Relaxed structures: Fm-3m Au(111) on Pnma Ni2Si(100)

15 cells of Au(111) on 4 of Ni2Si(100), with [31-4] along [021]; the film is strained by −2.1% and −3.8% in the plane and +3.9% along its normal. The learned potential PET-MAD placed the film on the substrate, for up to three pairs of terminations. DFT then relaxed up to 6 Å on each side of the interface, with the rest of the substrate held and the rest of the film rigid, and the same atoms of each slab alone.

The interface (Au75Ni80Si40), relaxed in r2SCAN+rVV10:
195
Lattice="7.396 6.9961 0 -7.396 6.9961 0 0 0 38.4" pbc="T T F"
Ni -2.773 4.843 7.543
Ni 0.925 4.843 7.543
Ni 4.623 4.843 7.543
Ni 0.925 11.839 7.543
Si -2.771 2.627 8.196
Si 0.927 2.627 8.196
Si -4.62 6.073 8.247
Si -0.922 6.073 8.247
Si 2.776 6.073 8.247
Ni -6.47 7.342 8.162
Ni -2.771 7.342 8.162
Ni 0.927 7.342 8.162
Ni 4.625 7.342 8.162
Si -2.771 9.623 8.196
Si 0.927 9.623 8.196
Si -0.922 13.069 8.247
Ni -0.923 3.864 8.853
Ni 2.775 3.864 8.853
Ni -0.923 10.86 8.853
Ni 2.775 10.86 8.853
Ni -0.923 1.465 9.32
Ni -4.621 8.461 9.32
Ni -0.923 8.461 9.32
Ni 2.775 8.461 9.32
Ni -2.771 5.466 9.844
Ni 0.927 5.466 9.844
Ni 4.625 5.466 9.844
Ni 0.927 12.462 9.844
Ni -2.773 3.023 10.486
Ni 0.925 3.023 10.486
Si -6.469 7.728 10.523
Si -2.771 7.728 10.523
Si 0.927 7.728 10.523
Si 4.625 7.728 10.523
Ni -2.773 10.019 10.486
Ni 0.925 10.019 10.486
Si -0.923 4.254 11.086
Si 2.775 4.254 11.086
Si -0.923 11.25 11.086
Si 2.775 11.25 11.086
Ni -4.621 6.543 11.172
Ni -0.923 6.543 11.172
Ni 2.775 6.543 11.172
Ni 6.473 6.543 11.172
Ni -0.926 1.973 11.817
Ni -4.624 8.969 11.817
Ni -0.926 8.969 11.817
Ni 2.772 8.969 11.817
Ni -2.774 4.97 12.259
Ni 0.924 4.97 12.259
Ni 4.622 4.97 12.259
Ni 0.924 11.966 12.259
Ni -6.471 7.415 12.838
Ni -2.773 7.415 12.838
Ni 0.924 7.415 12.838
Ni 4.622 7.415 12.838
Si -2.773 2.7 13.024
Si 0.924 2.7 13.024
Si -2.774 9.696 13.024
Si 0.924 9.696 13.024
Si -4.622 6.198 13.428
Si -0.925 6.198 13.428
Si 2.773 6.198 13.428
Si 6.471 6.198 13.428
Ni -0.924 3.917 13.614
Ni 2.773 3.917 13.614
Ni -0.925 10.913 13.614
Ni 2.773 10.913 13.614
Ni -4.619 8.428 14.25
Ni -0.929 8.429 14.247
Ni -0.941 1.43 14.268
Ni 2.791 8.426 14.267
Ni -2.775 5.549 14.699
Ni 0.926 5.562 14.7
Ni 4.623 5.58 14.699
Ni 0.924 12.561 14.701
Ni 0.916 3.091 15.242
Ni 0.932 10.09 15.242
Ni -2.772 3.071 15.273
Ni -2.775 10.081 15.265
Si -6.471 7.814 15.476
Si -2.774 7.804 15.473
Si 0.925 7.815 15.47
Si 4.622 7.81 15.548
Si -0.927 4.272 15.936
Si 2.753 4.285 15.927
Si -0.906 11.282 15.928
Si 2.776 11.27 15.934
Ni -4.624 6.552 16.084
Ni -0.923 6.552 16.076
Ni 2.758 6.566 16.104
Ni 6.487 6.566 16.106
Ni -4.659 9.066 16.646
Ni -0.891 9.064 16.639
Ni -0.889 2.082 16.692
Ni 2.739 9.082 16.689
Ni 4.618 4.896 17.114
Ni -2.773 4.873 17.179
Ni 0.904 4.908 17.194
Ni 0.949 11.909 17.193
Ni -2.773 7.31 17.644
Ni 4.622 7.288 17.716
Ni -6.428 7.41 17.682
Ni 0.881 7.41 17.673
Si -2.775 9.594 18.002
Si 4.62 9.573 18.132
Si 0.928 2.599 18.325
Si 0.921 9.602 18.313
Si -4.642 6.125 18.389
Si -0.905 6.128 18.374
Si 2.646 6.133 18.381
Ni -0.937 10.867 18.427
Si -0.798 13.13 18.382
Ni 2.783 3.867 18.45
Ni -0.929 3.856 18.563
Ni 2.779 10.855 18.569
Ni -0.96 1.325 19
Ni 2.8 8.323 18.991
Ni -4.542 8.382 18.975
Ni -0.999 8.387 18.97
Au 4.624 5.345 19.829
Au -2.768 6.747 20.335
Au -2.772 3.859 20.526
Au -0.316 5.334 20.741
Au -2.768 9.555 20.667
Au -5.197 5.332 20.791
Au 2.204 6.631 20.902
Au 4.625 8.043 20.922
Au -0.359 10.872 20.95
Au -0.34 13.629 20.898
Au 2.229 3.88 20.99
Au -0.267 2.579 21.069
Au 2.123 9.567 21.074
Au -5.285 8.045 21.28
Au -0.255 8.043 21.274
Au -1.944 5.298 23.156
Au -1.95 10.888 23.33
Au 0.528 12.297 23.347
Au -1.956 2.514 23.402
Au 0.52 3.906 23.436
Au 3.018 5.302 23.355
Au 5.448 6.674 23.372
Au -1.982 8.077 23.435
Au 3.01 8.087 23.399
Au 3.023 10.909 23.392
Au 0.483 1.091 23.516
Au -4.376 6.649 23.478
Au 0.54 6.652 23.508
Au -4.375 9.517 23.477
Au 0.538 9.518 23.531
Au -1.077 1.092 25.897
Au 1.389 2.491 25.897
Au -1.077 3.89 25.897
Au 3.854 3.89 25.897
Au -3.542 5.29 25.897
Au 1.389 5.29 25.897
Au -6.007 6.689 25.897
Au -1.076 6.689 25.897
Au 3.854 6.689 25.897
Au -3.542 8.088 25.897
Au 1.389 8.088 25.897
Au -1.076 9.487 25.897
Au 3.854 9.487 25.897
Au 1.389 10.886 25.897
Au -1.076 12.286 25.897
Au -0.254 2.487 28.371
Au -2.719 3.886 28.371
Au 2.212 3.886 28.371
Au -5.184 5.285 28.371
Au -0.254 5.286 28.371
Au 4.677 5.285 28.371
Au -2.719 6.685 28.371
Au 2.212 6.685 28.371
Au -5.184 8.084 28.371
Au -0.254 8.084 28.371
Au 4.677 8.084 28.371
Au -2.719 9.483 28.371
Au 2.212 9.483 28.371
Au -0.254 10.882 28.371
Au -0.254 13.681 28.371
Au 0.571 1.092 30.91
Au -1.895 2.491 30.91
Au 0.57 3.89 30.91
Au -1.895 5.289 30.91
Au 3.036 5.289 30.91
Au -4.36 6.689 30.91
Au 0.571 6.689 30.91
Au 5.501 6.689 30.91
Au -1.895 8.088 30.91
Au 3.036 8.088 30.91
Au -4.36 9.487 30.91
Au 0.571 9.487 30.91
Au -1.895 10.886 30.91
Au 3.036 10.886 30.91
Au 0.57 12.285 30.91

The strained slab of Fm-3m Au(111) alone (Au75), relaxed in r2SCAN+rVV10:
75
Lattice="7.396 6.9961 0 -7.396 6.9961 0 0 0 23.04" pbc="T T F"
Au -0.303 2.476 6.503
Au -2.769 3.875 6.505
Au 2.162 3.874 6.503
Au -5.234 5.274 6.505
Au -0.303 5.274 6.504
Au 4.627 5.273 6.508
Au -2.769 6.673 6.506
Au 2.162 6.673 6.504
Au -5.235 8.072 6.504
Au -0.303 8.072 6.506
Au 4.627 8.073 6.503
Au -2.769 9.471 6.506
Au 2.162 9.472 6.504
Au -0.303 10.87 6.504
Au -0.304 13.669 6.504
Au 0.519 1.087 9.044
Au -1.945 2.486 9.044
Au 0.52 3.885 9.044
Au -1.945 5.285 9.045
Au 2.986 5.284 9.045
Au -4.411 6.684 9.044
Au 0.52 6.683 9.044
Au 5.45 6.683 9.045
Au -1.945 8.083 9.045
Au 2.986 8.083 9.045
Au -4.411 9.482 9.046
Au 0.521 9.482 9.044
Au -1.946 10.881 9.045
Au 2.986 10.882 9.044
Au 0.52 12.281 9.046
Au -1.124 1.098 11.524
Au 1.341 2.498 11.524
Au -1.124 3.897 11.524
Au 3.807 3.897 11.524
Au -3.589 5.296 11.524
Au 1.341 5.296 11.524
Au -6.054 6.695 11.524
Au -1.124 6.695 11.524
Au 3.807 6.695 11.524
Au -3.589 8.095 11.524
Au 1.341 8.095 11.524
Au -1.124 9.494 11.524
Au 3.807 9.494 11.524
Au 1.342 10.893 11.524
Au -1.124 12.292 11.524
Au -0.301 2.493 13.999
Au -2.767 3.893 13.999
Au 2.164 3.893 13.999
Au -5.232 5.292 13.999
Au -0.301 5.292 13.999
Au 4.629 5.292 13.999
Au -2.767 6.691 13.999
Au 2.164 6.691 13.999
Au -5.232 8.09 13.999
Au -0.301 8.09 13.999
Au 4.63 8.09 13.999
Au -2.767 9.489 13.999
Au 2.164 9.489 13.999
Au -0.301 10.889 13.999
Au -0.301 13.687 13.999
Au 0.523 1.098 16.537
Au -1.942 2.497 16.537
Au 0.523 3.896 16.537
Au -1.942 5.296 16.537
Au 2.988 5.296 16.537
Au -4.408 6.695 16.537
Au 0.523 6.695 16.537
Au 5.454 6.695 16.537
Au -1.942 8.094 16.537
Au 2.988 8.094 16.537
Au -4.408 9.493 16.537
Au 0.523 9.493 16.537
Au -1.942 10.893 16.537
Au 2.988 10.893 16.537
Au 0.523 12.292 16.537

The interface (Au75Ni80Si40), relaxed in r2SCAN+rVV10:
195
Lattice="7.396 6.9961 0 -7.396 6.9961 0 0 0 38.4" pbc="T T F"
Si -2.773 2.733 7.737
Si 0.924 2.733 7.737
Ni -6.472 7.453 7.652
Ni -2.774 7.453 7.652
Ni 0.924 7.453 7.652
Ni 4.622 7.453 7.652
Si -2.773 9.729 7.737
Si 0.925 9.729 7.737
Si -4.623 6.284 8.117
Si -0.925 6.284 8.117
Si 2.773 6.284 8.117
Si 6.471 6.284 8.117
Ni -0.925 3.982 8.246
Ni 2.773 3.982 8.246
Ni -0.925 10.978 8.246
Ni 2.773 10.978 8.246
Ni -0.925 1.614 8.809
Ni -4.623 8.61 8.809
Ni -0.925 8.61 8.809
Ni 2.773 8.61 8.809
Ni -2.773 5.438 9.209
Ni 0.925 5.438 9.209
Ni 4.623 5.438 9.209
Ni 0.925 12.434 9.209
Ni -2.773 3.05 10.008
Ni 0.925 3.05 10.008
Si -6.47 7.743 9.97
Si -2.772 7.743 9.97
Si 0.926 7.743 9.97
Si 4.624 7.743 9.97
Ni -2.773 10.046 10.008
Ni 0.925 10.046 10.008
Si -0.923 4.261 10.516
Si 2.775 4.261 10.516
Si -0.923 11.257 10.516
Si 2.775 11.257 10.516
Ni -4.622 6.555 10.595
Ni -0.924 6.555 10.595
Ni 2.774 6.555 10.595
Ni 6.472 6.555 10.595
Ni -0.925 1.965 11.303
Ni -4.623 8.961 11.303
Ni -0.925 8.961 11.303
Ni 2.773 8.961 11.303
Ni -2.774 4.97 11.707
Ni 0.924 4.97 11.707
Ni 4.622 4.97 11.707
Ni 0.924 11.966 11.707
Ni -6.472 7.411 12.279
Ni -2.774 7.411 12.279
Ni 0.924 7.411 12.279
Ni 4.622 7.411 12.279
Si -2.773 2.7 12.486
Si 0.924 2.7 12.486
Si -2.774 9.696 12.486
Si 0.924 9.696 12.486
Si -4.622 6.198 12.889
Si -0.925 6.198 12.889
Si 2.773 6.198 12.889
Si 6.471 6.198 12.889
Ni -0.924 3.917 13.075
Ni 2.773 3.917 13.075
Ni -0.925 10.913 13.075
Ni 2.773 10.913 13.075
Ni -0.928 1.423 13.737
Ni -4.62 8.42 13.739
Ni -0.927 8.419 13.74
Ni 2.776 8.418 13.74
Ni -2.769 5.562 14.149
Ni 0.925 12.544 14.137
Ni 0.925 5.54 14.163
Ni 4.618 5.56 14.15
Ni -2.762 3.073 14.702
Ni 0.925 3.053 14.734
Ni 0.925 10.046 14.748
Ni -2.785 10.067 14.702
Si 0.925 7.777 14.949
Si -6.472 7.79 14.96
Si -2.774 7.805 14.999
Si 4.622 7.805 14.999
Si 2.768 4.25 15.393
Si -0.918 4.251 15.393
Si -0.938 11.25 15.368
Si 2.787 11.251 15.372
Ni -4.613 6.551 15.541
Ni 6.461 6.551 15.538
Ni -0.932 6.542 15.559
Ni 2.781 6.54 15.562
Ni -0.958 2.057 16.187
Ni -4.588 9.053 16.194
Ni -0.997 9.056 16.184
Ni 2.847 9.052 16.183
Ni 0.921 11.909 16.523
Ni -2.772 4.879 16.567
Ni 0.926 4.891 16.604
Ni 4.624 4.867 16.569
Ni 0.925 7.349 17.132
Ni -6.468 7.377 17.149
Ni -2.748 7.419 17.227
Ni 4.594 7.411 17.226
Si 0.926 9.614 17.41
Si 0.926 2.607 17.669
Si -4.585 6.197 17.825
Si 6.439 6.19 17.814
Si -2.778 2.638 17.896
Si -0.947 6.178 17.867
Si 2.787 6.174 17.876
Si -2.767 9.636 17.902
Ni -0.891 3.895 17.976
Ni 2.741 3.896 17.986
Ni -0.888 10.891 17.976
Ni 2.743 10.896 17.953
Ni -0.888 1.37 18.547
Ni -4.658 8.374 18.565
Ni -0.818 8.393 18.572
Ni 2.673 8.391 18.57
Ni 0.925 12.505 18.84
Ni -2.803 5.319 18.924
Ni 4.658 5.332 18.921
Ni 0.909 5.599 19
Au 0.957 10.105 19.875
Au 0.92 1.368 20.408
Au -1.639 3.028 20.41
Au -3.911 10.036 20.438
Au 5.764 7.039 20.653
Au -3.944 7.068 20.692
Au 0.908 7.492 20.731
Au 3.103 5.795 20.834
Au -4.116 4.294 20.897
Au -1.292 5.776 20.877
Au -1.392 11.259 20.854
Au 0.922 4.043 20.971
Au -1.609 8.539 20.961
Au 3.435 8.557 20.966
Au 0.93 12.742 21.248
Au -0.632 1.514 22.956
Au 4.24 4.293 23.145
Au -3.111 5.72 23.235
Au 1.81 2.889 23.34
Au -0.666 4.282 23.327
Au 1.789 5.704 23.329
Au -0.641 7.114 23.349
Au 4.282 7.102 23.311
Au -3.135 8.521 23.306
Au 1.8 8.502 23.327
Au -0.648 9.921 23.315
Au 4.321 9.896 23.321
Au -5.57 7.148 23.409
Au 1.829 11.266 23.411
Au -0.718 12.722 23.433
Au 0.212 2.907 25.794
Au -2.253 4.306 25.794
Au 2.677 4.306 25.794
Au -4.719 5.705 25.794
Au 0.212 5.705 25.794
Au 5.143 5.705 25.794
Au -7.184 7.105 25.794
Au -2.253 7.105 25.794
Au 2.677 7.105 25.794
Au -4.719 8.504 25.794
Au 0.212 8.504 25.794
Au 5.143 8.504 25.794
Au -2.253 9.903 25.794
Au 2.677 9.903 25.794
Au 0.212 11.302 25.794
Au 1.035 1.504 28.269
Au -1.431 2.903 28.269
Au -3.896 4.302 28.269
Au 1.035 4.302 28.269
Au -1.431 5.701 28.269
Au 3.5 5.701 28.269
Au -3.896 7.1 28.269
Au 1.035 7.1 28.269
Au 5.965 7.1 28.269
Au -1.431 8.5 28.269
Au 3.5 8.5 28.269
Au -3.896 9.899 28.269
Au 1.035 9.899 28.269
Au -1.431 11.298 28.269
Au 1.035 12.697 28.269
Au -0.606 1.507 30.808
Au -3.072 2.907 30.808
Au 1.859 2.907 30.808
Au -0.606 4.306 30.808
Au 4.324 4.306 30.808
Au -3.072 5.705 30.808
Au 1.859 5.705 30.808
Au -5.537 7.104 30.808
Au -0.606 7.104 30.808
Au 4.324 7.104 30.808
Au -3.072 8.503 30.808
Au 1.859 8.503 30.808
Au -0.606 9.903 30.808
Au 1.859 11.302 30.808
Au -0.606 12.701 30.808

The interface (Au75Ni80Si40), relaxed in r2SCAN+rVV10:
195
Lattice="7.396 6.9961 0 -7.396 6.9961 0 0 0 38.4" pbc="T T F"
Ni -0.922 1.722 7.568
Ni -4.62 8.718 7.568
Ni -0.922 8.718 7.568
Ni 2.776 8.718 7.568
Ni -2.772 4.984 7.853
Ni 0.926 4.984 7.853
Ni 4.624 4.984 7.853
Ni 0.926 11.98 7.853
Si -2.772 2.739 8.404
Si 0.926 2.739 8.404
Si -2.772 9.735 8.404
Si 0.926 9.735 8.404
Si -4.62 6.193 8.498
Si -0.922 6.193 8.498
Si 2.775 6.193 8.498
Si 6.473 6.193 8.498
Ni -6.47 7.433 8.617
Ni -2.772 7.433 8.617
Ni 0.926 7.433 8.617
Ni 4.624 7.433 8.617
Ni -0.922 3.917 9.108
Ni 2.776 3.917 9.108
Ni -0.922 10.914 9.108
Ni 2.776 10.914 9.108
Ni -0.923 1.501 9.885
Ni -4.621 8.497 9.885
Ni -0.923 8.497 9.885
Ni 2.775 8.497 9.885
Ni -2.771 5.511 10.209
Ni 0.927 5.511 10.209
Ni 4.625 5.511 10.209
Ni 0.927 12.507 10.209
Ni -2.772 3.04 10.77
Ni 0.925 3.04 10.77
Ni -2.773 10.037 10.77
Ni 0.925 10.037 10.77
Si -6.47 7.736 10.996
Si -2.772 7.736 10.996
Si 0.926 7.736 10.996
Si 4.624 7.736 10.996
Si -0.923 4.264 11.377
Si 2.775 4.264 11.377
Si -0.923 11.26 11.377
Si 2.775 11.26 11.377
Ni -4.621 6.542 11.63
Ni -0.923 6.542 11.63
Ni 2.775 6.542 11.63
Ni 6.473 6.542 11.63
Ni -0.926 2.028 12.252
Ni -4.624 9.024 12.252
Ni -0.926 9.024 12.252
Ni 2.772 9.024 12.252
Ni -2.773 4.943 12.639
Ni 0.925 4.943 12.639
Ni 4.622 4.943 12.639
Ni 0.924 11.939 12.639
Ni -6.471 7.415 13.268
Ni -2.773 7.415 13.268
Ni 0.924 7.415 13.268
Ni 4.622 7.415 13.268
Si -2.773 2.7 13.455
Si 0.924 2.7 13.455
Si -2.774 9.696 13.455
Si 0.924 9.696 13.455
Si -4.62 6.19 13.869
Si -0.925 6.191 13.873
Si 2.774 6.19 13.873
Si 6.468 6.189 13.869
Ni -0.924 3.906 14.081
Ni 2.772 3.905 14.081
Ni -0.925 10.905 14.082
Ni 2.774 10.906 14.081
Ni -0.908 1.428 14.689
Ni -4.64 8.422 14.691
Ni -0.909 8.428 14.688
Ni 2.756 8.428 14.687
Ni -2.768 5.526 15.085
Ni 0.924 5.546 15.09
Ni 4.615 5.521 15.084
Ni 0.925 12.546 15.075
Ni -2.794 3.063 15.73
Ni 0.923 3.058 15.735
Ni -2.756 10.055 15.732
Ni 0.925 10.078 15.714
Si -2.763 7.779 15.897
Si 4.609 7.78 15.889
Si -6.473 7.769 15.981
Si 0.924 7.799 15.97
Si -0.942 4.263 16.36
Si 2.788 4.257 16.361
Si -0.907 11.26 16.378
Si 2.755 11.265 16.377
Ni -4.608 6.558 16.475
Ni -0.925 6.564 16.48
Ni 2.773 6.562 16.478
Ni 6.451 6.557 16.465
Ni -0.973 2.008 17.132
Ni -4.58 8.999 17.142
Ni -0.881 9.035 17.164
Ni 2.73 9.042 17.163
Ni 0.926 4.99 17.522
Ni 0.924 12.102 17.532
Ni -2.786 5.008 17.558
Ni 4.63 4.998 17.556
Ni -2.712 7.466 18.135
Ni 4.553 7.467 18.127
Ni 0.931 7.392 18.201
Ni -6.487 7.476 18.247
Si 0.924 2.732 18.257
Si -2.877 2.76 18.477
Si 0.926 9.628 18.536
Si -2.673 9.748 18.484
Si -0.978 6.134 18.713
Si 2.835 6.125 18.711
Si 6.433 6.23 18.719
Si -4.604 6.259 18.735
Ni -0.927 3.862 18.79
Ni 2.775 3.854 18.804
Ni -0.845 10.971 18.821
Ni 2.693 10.986 18.833
Au -1.348 1.408 20.043
Au -4.121 8.406 20.124
Au 0.937 5.559 20.288
Au 0.951 8.3 20.781
Au 0.931 11.062 20.834
Au 0.947 2.821 20.863
Au -6.445 6.987 20.928
Au -1.615 7.014 20.916
Au 3.53 7.025 20.89
Au -4.012 5.566 21.027
Au 3.577 9.747 20.965
Au -1.686 9.757 20.989
Au -1.478 12.585 21.039
Au -1.466 4.205 21.228
Au 3.365 4.221 21.231
Au 1.814 6.976 23.274
Au -5.565 8.387 23.319
Au 1.819 9.759 23.344
Au -0.638 2.744 23.445
Au -5.606 5.583 23.411
Au -3.13 6.99 23.391
Au 6.756 6.989 23.395
Au -0.642 8.38 23.357
Au 4.288 8.377 23.37
Au -0.631 11.161 23.397
Au -3.136 4.187 23.502
Au 1.76 4.193 23.473
Au -0.634 5.627 23.451
Au 4.289 5.604 23.496
Au -3.118 9.758 23.486
Au 0.211 1.386 25.894
Au -2.254 2.785 25.894
Au 2.677 2.785 25.894
Au 0.211 4.185 25.894
Au -2.254 5.584 25.894
Au 2.677 5.584 25.894
Au -4.719 6.983 25.894
Au 0.211 6.983 25.894
Au 5.142 6.983 25.894
Au -2.254 8.382 25.894
Au 2.677 8.382 25.894
Au 0.211 9.782 25.894
Au -2.254 11.181 25.894
Au 2.677 11.181 25.894
Au 0.211 12.58 25.894
Au -1.431 1.382 28.368
Au 1.034 2.781 28.368
Au -1.431 4.181 28.368
Au 3.499 4.181 28.368
Au -3.897 5.58 28.368
Au 1.034 5.58 28.368
Au -6.362 6.979 28.368
Au -1.431 6.979 28.368
Au 3.499 6.979 28.368
Au -3.897 8.378 28.368
Au 1.034 8.378 28.368
Au -1.431 9.777 28.368
Au 3.499 9.777 28.368
Au 1.034 11.177 28.368
Au -1.431 12.576 28.368
Au -0.607 2.785 30.907
Au -3.072 4.184 30.907
Au 1.858 4.184 30.907
Au -5.538 5.583 30.907
Au -0.607 5.583 30.907
Au 4.324 5.584 30.907
Au -3.072 6.983 30.907
Au 1.858 6.983 30.907
Au 6.789 6.983 30.907
Au -5.538 8.382 30.907
Au -0.607 8.382 30.907
Au 4.324 8.382 30.907
Au -3.072 9.781 30.907
Au 1.858 9.781 30.907
Au -0.607 11.18 30.907
